Relaxed point defects in Ge3Si13 (P1)

Each is one defect in a periodic cell, named by the atoms that it adds and removes. Nearby atoms may have rearranged, and its site needn't be the most stable one. Unless it was free, the lattice is the bulk crystal's, which may come from another functional.

Hg in place of one Ge atom (Ge11HgSi52, atomic moments summing to 1 μB), relaxed in r2SCAN:
64
Lattice="3.3583 -1.1066 -9.6276 5.5954 -10.1928 0.0001 -7.8324 -10.1933 0.0003" pbc="T T T"
Ge 3.357 -1.119 -9.622
Ge -2.302 -15.273 -9.155
Ge 4.463 -15.273 -9.184
Ge -1.12 -13.13 -9.043
Ge 5.595 -13.113 -9.024
Si 1.128 -17.097 -8.556
Si 2.204 -15.011 -8.451
Si 2.222 -6.9 -8.532
Si 3.289 -4.809 -8.42
Si -1.118 -8.747 -7.977
Si 5.599 -8.747 -7.973
Si -1.098 -16.877 -7.837
Si 0.001 -6.678 -7.796
Si 2.236 -10.551 -7.335
Si -4.479 -10.547 -7.344
Si -3.342 -8.489 -7.215
Si 3.367 -8.48 -7.222
Si -1.118 -12.392 -6.751
Si 5.596 -12.39 -6.732
Si -0.002 -10.318 -6.609
Si 6.714 -10.32 -6.607
Ge 2.236 -14.237 -6.183
Ge 3.327 -4.033 -6.152
Si -3.343 -12.127 -6.016
Si 3.371 -12.123 -6.012
Si -1.081 -16.11 -5.609
Si 0.001 -5.906 -5.563
Si -0.027 -13.996 -5.418
Si 1.063 -3.803 -5.375
Si -3.348 -7.741 -4.982
Si 3.358 -7.749 -4.967
Si 4.532 -5.719 -4.955
Si -2.227 -5.68 -4.844
Si -1.107 -19.767 -4.366
Si -0.007 -9.56 -4.367
Si 0.021 -17.695 -4.24
Si 1.121 -7.484 -4.211
Si -3.358 -11.396 -3.775
Si 3.355 -11.378 -3.775
Si -2.243 -9.319 -3.625
Si 4.489 -9.321 -3.627
Si 0.038 -13.219 -3.188
Si 1.049 -3.04 -3.144
Si -5.599 -11.181 -3.025
Si 1.136 -11.138 -3.041
Hg -3.47 -15.025 -2.597
Ge -2.248 -4.88 -2.59
Si -2.134 -12.898 -2.448
Si 4.442 -12.946 -2.426
Si 0.069 -16.965 -2.002
Si 1.087 -6.764 -1.959
Si 1.089 -14.852 -1.854
Si 2.058 -4.66 -1.804
Si -2.283 -8.629 -1.373
Si 4.441 -8.613 -1.381
Ge -2.142 -16.794 -1.17
Ge -1.148 -6.549 -1.183
Si -5.588 -10.411 -0.798
Si 1.142 -10.404 -0.797
Si -4.475 -8.352 -0.613
Si 2.233 -8.323 -0.617
Si -2.225 -12.324 -0.175
Si -1.122 -2.121 -0.164
Ge -1.112 -10.196 -0.002

Hg in place of one Ge atom (Ge11HgSi52, charge +2), relaxed in r2SCAN:
64
Lattice="3.3583 -1.1066 -9.6276 5.5954 -10.1928 0.0001 -7.8324 -10.1933 0.0003" pbc="T T T"
Ge -4.464 -11.303 -9.617
Ge 4.476 -15.275 -9.188
Ge -2.302 -15.265 -9.129
Ge -1.127 -13.123 -9.046
Ge 5.59 -13.111 -9.016
Si 1.121 -17.074 -8.561
Si 2.228 -15.007 -8.45
Si 2.216 -6.899 -8.528
Si 3.294 -4.811 -8.411
Si 5.603 -8.756 -7.964
Si -1.114 -8.74 -7.987
Si -1.103 -16.886 -7.845
Si 0.001 -6.674 -7.795
Si 2.232 -10.563 -7.32
Si -4.487 -10.541 -7.348
Si -3.333 -8.5 -7.23
Si 3.375 -8.472 -7.234
Si -1.107 -12.394 -6.753
Si 5.603 -12.397 -6.727
Si -0.004 -10.315 -6.618
Si 6.715 -10.329 -6.602
Ge 2.253 -14.244 -6.181
Ge 3.326 -4.02 -6.124
Si -3.329 -12.126 -6.029
Si 3.385 -12.132 -6.009
Si -1.049 -16.113 -5.612
Si 0.004 -5.912 -5.563
Si -0.007 -13.997 -5.434
Si 1.059 -3.812 -5.364
Si -3.345 -7.749 -4.997
Si 4.566 -5.73 -4.984
Si 3.353 -7.757 -4.938
Si -2.216 -5.689 -4.84
Si -1.1 -19.775 -4.368
Si 0.001 -9.57 -4.369
Si 0.033 -17.711 -4.248
Si 1.116 -7.484 -4.209
Si -3.375 -11.417 -3.784
Si 3.363 -11.396 -3.767
Si -2.23 -9.336 -3.634
Si 4.5 -9.34 -3.633
Si 0.07 -13.228 -3.203
Si 1.045 -3.046 -3.135
Si -5.603 -11.193 -3.025
Si 1.147 -11.133 -3.041
Hg -3.514 -15.021 -2.599
Ge -2.242 -4.891 -2.588
Si -2.089 -12.897 -2.465
Si 4.44 -12.96 -2.408
Si 0.08 -16.949 -2.027
Si 1.107 -14.848 -1.852
Si 1.075 -6.787 -1.949
Si 2.032 -4.673 -1.776
Si -2.296 -8.627 -1.386
Si 4.412 -8.613 -1.4
Ge -1.151 -6.549 -1.181
Ge -2.112 -16.834 -1.15
Si -5.591 -10.408 -0.809
Si 1.139 -10.418 -0.794
Si -4.485 -8.353 -0.613
Si 2.222 -8.33 -0.608
Si -2.244 -12.35 -0.172
Si -1.13 -2.107 -0.15
Ge -1.115 -10.192 -0.023

Hg in place of one Ge atom (Ge11HgSi52, charge +4), relaxed in r2SCAN:
64
Lattice="3.3583 -1.1066 -9.6276 5.5954 -10.1928 0.0001 -7.8324 -10.1933 0.0003" pbc="T T T"
Ge -4.44 -11.301 -9.614
Ge 4.486 -15.273 -9.19
Ge -2.22 -15.255 -9.148
Ge -1.112 -13.086 -9.036
Ge 5.603 -13.12 -9.031
Si 1.123 -17.061 -8.497
Si 2.233 -6.901 -8.545
Si 3.302 -4.815 -8.465
Si 2.24 -15 -8.434
Si 5.608 -8.758 -7.963
Si -1.105 -8.743 -7.98
Si -1.118 -16.887 -7.795
Si 0.007 -6.68 -7.805
Si -4.484 -10.536 -7.35
Si 2.231 -10.565 -7.318
Si 3.383 -8.489 -7.254
Si -3.321 -8.504 -7.209
Si 5.608 -12.388 -6.754
Si -1.11 -12.386 -6.745
Si 0 -10.319 -6.619
Si 6.724 -10.33 -6.607
Ge 2.245 -14.243 -6.168
Ge 3.339 -4.014 -6.184
Si -3.326 -12.12 -6.036
Si 3.39 -12.14 -6.017
Si 0.004 -5.916 -5.58
Si -1.068 -16.1 -5.55
Si -0.025 -13.99 -5.419
Si 1.064 -3.822 -5.423
Si 3.333 -7.802 -4.963
Si -3.349 -7.748 -4.98
Si 4.481 -5.757 -5.013
Si -2.215 -5.697 -4.844
Si -1.107 -19.772 -4.377
Si 0.004 -9.586 -4.376
Si 0.018 -17.715 -4.22
Si 1.114 -7.507 -4.238
Si -3.385 -11.387 -3.801
Si 3.383 -11.405 -3.783
Si -2.213 -9.328 -3.627
Si 4.507 -9.345 -3.631
Si 0.035 -13.241 -3.185
Si 1.125 -3.037 -3.209
Si -5.593 -11.161 -3.032
Si 1.163 -11.145 -3.041
Hg -3.348 -15.041 -2.615
Ge -2.239 -4.892 -2.605
Si 4.488 -12.993 -2.424
Si -2.117 -12.787 -2.413
Si 0.071 -16.947 -2.003
Si 1.138 -6.817 -1.987
Si 1.108 -14.851 -1.845
Si 2.018 -4.665 -1.779
Si -2.273 -8.617 -1.386
Si 4.423 -8.624 -1.397
Ge -1.116 -6.525 -1.195
Ge -2.121 -16.862 -1.065
Si -5.576 -10.396 -0.814
Si 1.157 -10.415 -0.806
Si -4.461 -8.349 -0.601
Si 2.249 -8.343 -0.598
Si -1.102 -2.095 -0.19
Si -2.226 -12.307 -0.126
Ge -1.081 -10.162 -0.016

Hg in place of one Ge atom (Ge11HgSi52, charge -1, atomic moments summing to 0.5 μB), relaxed in r2SCAN:
64
Lattice="3.3583 -1.1066 -9.6276 5.5954 -10.1928 0.0001 -7.8324 -10.1933 0.0003" pbc="T T T"
Ge -2.216 -15.305 -9.166
Ge 4.427 -15.344 -9.128
Hg 5.654 -13.028 -9.059
Ge -1.104 -13.121 -9.038
Si 1.114 -17.111 -8.527
Si 2.245 -6.898 -8.542
Si 3.365 -4.83 -8.473
Si 2.184 -15.023 -8.433
Si -1.121 -8.773 -7.978
Si 5.585 -8.764 -7.982
Si -1.098 -16.903 -7.788
Si 0.013 -6.713 -7.787
Si -4.489 -10.569 -7.356
Si 2.233 -10.557 -7.344
Si -3.348 -8.502 -7.216
Si 3.36 -8.49 -7.215
Si -1.12 -12.399 -6.742
Si 5.55 -12.419 -6.635
Si -0.005 -10.329 -6.625
Si 6.694 -10.349 -6.618
Ge 2.218 -14.234 -6.165
Ge 3.346 -4.05 -6.208
Si -3.348 -12.133 -6.021
Si 3.347 -12.113 -5.966
Si -1.123 -16.103 -5.565
Si 0.005 -5.911 -5.562
Si -0.047 -14.002 -5.392
Si 1.097 -3.818 -5.387
Si -3.358 -7.748 -4.974
Si 3.356 -7.746 -4.975
Si 4.476 -5.68 -4.855
Si -2.232 -5.684 -4.844
Si -1.126 -19.759 -4.369
Si -0.012 -9.56 -4.398
Si 0.005 -17.678 -4.224
Si 1.123 -7.492 -4.223
Si -3.351 -11.394 -3.779
Si 3.327 -11.387 -3.732
Si -2.24 -9.319 -3.624
Si 4.467 -9.323 -3.62
Si -0.013 -13.217 -3.158
Si 1.136 -3.048 -3.175
Si -5.585 -11.156 -3.043
Si 1.086 -11.117 -3.032
Ge -3.37 -15.066 -2.6
Ge -2.243 -4.863 -2.591
Si 4.522 -12.962 -2.452
Si -2.234 -12.963 -2.426
Si 0.013 -16.931 -1.975
Si 1.151 -6.719 -1.994
Si 1.087 -14.826 -1.835
Si 2.21 -4.637 -1.846
Si -2.286 -8.59 -1.382
Si 4.437 -8.618 -1.37
Ge -2.245 -16.718 -1.194
Ge -1.107 -6.52 -1.201
Si -5.561 -10.388 -0.808
Si 1.074 -10.329 -0.842
Si -4.478 -8.312 -0.631
Si 2.215 -8.305 -0.644
Si -2.213 -12.307 -0.167
Si -1.02 -2.163 -0.209
Ge -7.809 -10.217 -0.022
Ge -1.14 -10.165 -0.015

Hg in place of one Ge atom (Ge11HgSi52, charge +1, atomic moments summing to 0.5 μB), relaxed in r2SCAN:
64
Lattice="3.3583 -1.1066 -9.6276 5.5954 -10.1928 0.0001 -7.8324 -10.1933 0.0003" pbc="T T T"
Ge 3.356 -1.126 -9.619
Ge 4.466 -15.276 -9.186
Ge -2.303 -15.271 -9.141
Ge -1.126 -13.127 -9.051
Ge 5.592 -13.117 -9.022
Si 1.122 -17.097 -8.55
Si 2.21 -15.02 -8.457
Si 2.212 -6.9 -8.522
Si 3.286 -4.815 -8.425
Si 5.6 -8.752 -7.963
Si -1.121 -8.746 -7.978
Si -1.104 -16.881 -7.838
Si -0.006 -6.679 -7.793
Si 2.234 -10.555 -7.324
Si -4.484 -10.542 -7.348
Si -3.343 -8.491 -7.219
Si 3.373 -8.465 -7.221
Si -1.112 -12.391 -6.754
Si 5.598 -12.392 -6.733
Si -0.002 -10.313 -6.613
Si 6.715 -10.324 -6.603
Ge 2.247 -14.239 -6.188
Ge 3.326 -4.015 -6.146
Si -3.337 -12.114 -6.032
Si 3.378 -12.125 -6.014
Si -1.057 -16.105 -5.601
Si 0.001 -5.904 -5.564
Si -0.011 -13.989 -5.431
Si 1.06 -3.804 -5.374
Si -3.279 -15.884 -4.983
Si -3.347 -7.735 -4.986
Si 3.363 -7.732 -4.923
Si -2.222 -5.678 -4.845
Si -1.103 -19.768 -4.365
Si -0.002 -9.558 -4.365
Si 0.027 -17.7 -4.235
Si 1.117 -7.476 -4.207
Si -3.365 -11.381 -3.789
Si 3.361 -11.383 -3.772
Si -2.236 -9.303 -3.633
Si 4.498 -9.326 -3.62
Si 0.059 -13.221 -3.197
Si 1.054 -3.042 -3.143
Si -5.6 -11.181 -3.024
Si 1.145 -11.132 -3.043
Hg -3.481 -15.022 -2.573
Ge -2.249 -4.883 -2.59
Si -2.119 -12.882 -2.504
Si 4.446 -12.953 -2.422
Si 0.061 -16.958 -2.002
Si 1.092 -14.853 -1.852
Si 1.076 -6.777 -1.946
Si 2.045 -4.669 -1.795
Si -2.296 -8.629 -1.374
Si 4.43 -8.629 -1.371
Ge -2.154 -16.811 -1.165
Ge -1.156 -6.548 -1.179
Si -5.593 -10.408 -0.8
Si 1.139 -10.415 -0.793
Si -4.485 -8.349 -0.612
Si 2.226 -8.33 -0.609
Si -2.245 -12.364 -0.189
Si -1.128 -2.123 -0.158
Ge -1.12 -10.205 -0.025

Hg in place of one Ge atom (Ge11HgSi52, charge +3, atomic moments summing to 0.5 μB), relaxed in r2SCAN:
64
Lattice="3.3583 -1.1066 -9.6276 5.5954 -10.1928 0.0001 -7.8324 -10.1933 0.0003" pbc="T T T"
Ge -4.455 -11.304 -9.614
Ge 4.476 -15.275 -9.185
Ge -2.259 -15.264 -9.14
Ge -1.123 -13.106 -9.037
Ge 5.592 -13.117 -9.025
Si 1.117 -17.068 -8.524
Si 2.219 -6.901 -8.536
Si 2.23 -15.004 -8.439
Si 3.3 -4.817 -8.445
Si 5.602 -8.758 -7.962
Si -1.114 -8.742 -7.983
Si -1.113 -16.888 -7.814
Si 0 -6.678 -7.8
Si 2.227 -10.563 -7.317
Si -4.491 -10.538 -7.348
Si -3.33 -8.502 -7.218
Si 3.375 -8.481 -7.246
Si -1.116 -12.388 -6.746
Si 5.597 -12.394 -6.74
Si -0.006 -10.317 -6.618
Si 6.713 -10.331 -6.603
Ge 2.241 -14.244 -6.171
Ge 3.324 -4.018 -6.16
Si -3.334 -12.124 -6.032
Si 3.38 -12.136 -6.013
Si -1.069 -16.105 -5.574
Si -0.003 -5.914 -5.571
Si -0.024 -13.993 -5.424
Si 1.056 -3.818 -5.399
Si 3.334 -7.786 -4.952
Si -3.353 -7.747 -4.987
Si 4.507 -5.751 -5.008
Si -2.221 -5.692 -4.842
Si -1.111 -19.774 -4.372
Si -0.004 -9.58 -4.371
Si 0.019 -17.714 -4.232
Si 1.107 -7.498 -4.227
Si -3.388 -11.398 -3.793
Si 3.366 -11.404 -3.772
Si -2.228 -9.33 -3.629
Si 4.495 -9.346 -3.631
Si 0.041 -13.238 -3.19
Si 1.081 -3.039 -3.177
Si -5.604 -11.175 -3.026
Si 1.146 -11.142 -3.04
Hg -3.419 -15.037 -2.607
Ge -2.246 -4.891 -2.595
Si 4.462 -12.978 -2.417
Si -2.113 -12.83 -2.43
Si 0.07 -16.947 -2.013
Si 1.105 -6.805 -1.971
Si 1.102 -14.849 -1.845
Si 2.027 -4.669 -1.785
Si -2.285 -8.619 -1.384
Si 4.412 -8.623 -1.396
Ge -1.135 -6.533 -1.189
Ge -2.118 -16.855 -1.1
Si -5.586 -10.402 -0.808
Si 1.144 -10.418 -0.799
Si -4.475 -8.35 -0.607
Si 2.231 -8.338 -0.602
Si -1.121 -2.103 -0.169
Si -2.238 -12.325 -0.14
Ge -1.101 -10.175 -0.018

Hg in place of one Ge atom (Ge23HgSi104, charge -2), relaxed in r2SCAN:
128
Lattice="-4.4768 -9.0865 9.6278 10.0695 1.1071 9.6274 -2.2397 11.2997 9.6274" pbc="T T T"
Si -0.015 0.754 2.301
Si 1.12 -0.827 3.637
Si 1.119 3.551 4.661
Si -1.116 3.798 5.409
Si 1.104 -0.104 5.879
Si 2.227 1.964 6.015
Si -2.25 -1.937 6.473
Si 5.588 0.134 6.602
Si -1.146 0.165 6.586
Si 2.278 -1.675 7.199
Si -2.204 -5.661 7.622
Si -1.083 4.569 7.64
Si -1.18 -3.577 7.799
Si -0.047 6.66 7.77
Si 2.194 2.668 8.263
Ge 3.352 4.755 8.436
Si -1.14 0.941 8.784
Si 5.625 0.914 8.832
Si -0.027 2.973 8.991
Si 6.727 2.975 9
Si 2.303 -1.034 9.43
Ge 3.378 1.075 9.621
Ge 10.06 1.105 9.645
Ge -1.161 -2.894 10.073
Ge -0.024 7.323 10.074
Ge 6.708 -0.711 10.233
Hg 0.024 -0.644 10.246
Si 2.211 -4.667 10.725
Si 3.341 5.5 10.718
Si -3.404 -2.642 10.802
Si 3.33 -2.599 10.791
Si -2.287 7.585 10.815
Si -1.115 -6.549 11.304
Si 0.006 3.628 11.279
Si 6.68 3.658 11.269
Si -0.029 -4.477 11.45
Si 1.112 5.706 11.455
Si -3.348 1.843 11.906
Si 3.324 1.841 11.908
Si -3.353 -6.273 12.047
Si -2.214 3.906 12.044
Si 4.456 3.901 12.044
Si 6.703 0.022 12.524
Si 1.11 10.196 12.528
Si -0.017 0.04 12.604
Si 7.808 2.101 12.634
Si 1.103 2.077 12.696
Ge -3.364 -1.824 13.062
Ge 3.319 -1.827 13.067
Ge -2.261 8.358 13.085
Ge 4.467 8.353 13.061
Si 4.472 0.28 13.245
Si -2.227 0.29 13.287
Si -0.007 -3.679 13.677
Si 6.713 -3.698 13.687
Si 1.114 6.487 13.688
Si 7.834 6.496 13.695
Si 2.205 8.578 13.839
Si 1.063 -1.57 13.892
Si 7.782 -1.591 13.867
Si 3.346 -5.529 14.286
Si -2.242 4.659 14.28
Si 4.463 4.659 14.283
Si -2.238 -3.468 14.406
Si 4.475 -3.466 14.396
Si -1.115 6.722 14.426
Si 5.601 6.717 14.41
Si -0.011 -7.354 14.893
Si 7.807 2.839 14.863
Si 1.116 2.86 14.907
Si 1.108 -5.273 15.024
Si -4.481 4.891 15.024
Si 2.238 4.922 15.059
Si -2.273 1.018 15.51
Si 4.464 1.01 15.488
Si -1.13 3.081 15.644
Si 5.578 3.083 15.639
Si -5.614 -0.814 16.081
Si 1.114 -0.847 16.12
Si 2.231 9.347 16.059
Si 2.23 1.244 16.235
Si -4.497 1.262 16.249
Ge -2.254 -2.67 16.662
Ge 4.467 -2.675 16.656
Ge -1.151 7.547 16.672
Ge 5.576 7.519 16.666
Si -1.12 -0.564 16.832
Si 5.594 -0.564 16.831
Si 6.711 9.629 16.829
Si 1.136 -4.543 17.268
Si 2.24 5.672 17.287
Si 2.207 -2.459 17.428
Si 3.315 7.752 17.422
Si 4.455 -6.384 17.878
Si -1.154 3.802 17.884
Si 5.528 3.805 17.884
Ge 5.621 -4.31 18.065
Ge -0.014 5.899 18.07
Ge 6.725 5.873 18.063
Si -4.478 2.011 18.477
Si 2.251 2.006 18.467
Si 3.333 4.093 18.644
Si -3.361 4.075 18.653
Si -1.112 0.09 19.087
Si 5.622 0.09 19.088
Si 6.714 10.285 19.089
Ge 6.708 2.227 19.231
Ge -0.003 2.209 19.264
Ge 2.226 -1.772 19.711
Ge 3.349 8.413 19.725
Ge 3.371 0.39 19.848
Ge -3.36 0.396 19.861
Si 5.559 -3.586 20.355
Si -0.041 -1.509 20.428
Si 6.724 6.598 20.352
Si 3.349 4.766 20.919
Si 3.344 -3.381 21.098
Si 4.507 6.817 21.087
Si -0.009 2.968 21.549
Si 1.114 5.042 21.669
Si 3.351 1.119 22.138
Si -2.249 3.172 22.288
Si 4.482 3.181 22.266
Si 1.126 1.386 22.874
Si 4.441 -0.487 23.477
Si 4.458 3.936 24.502
Si 1.105 2.12 25.116
Si 2.228 4.189 25.262
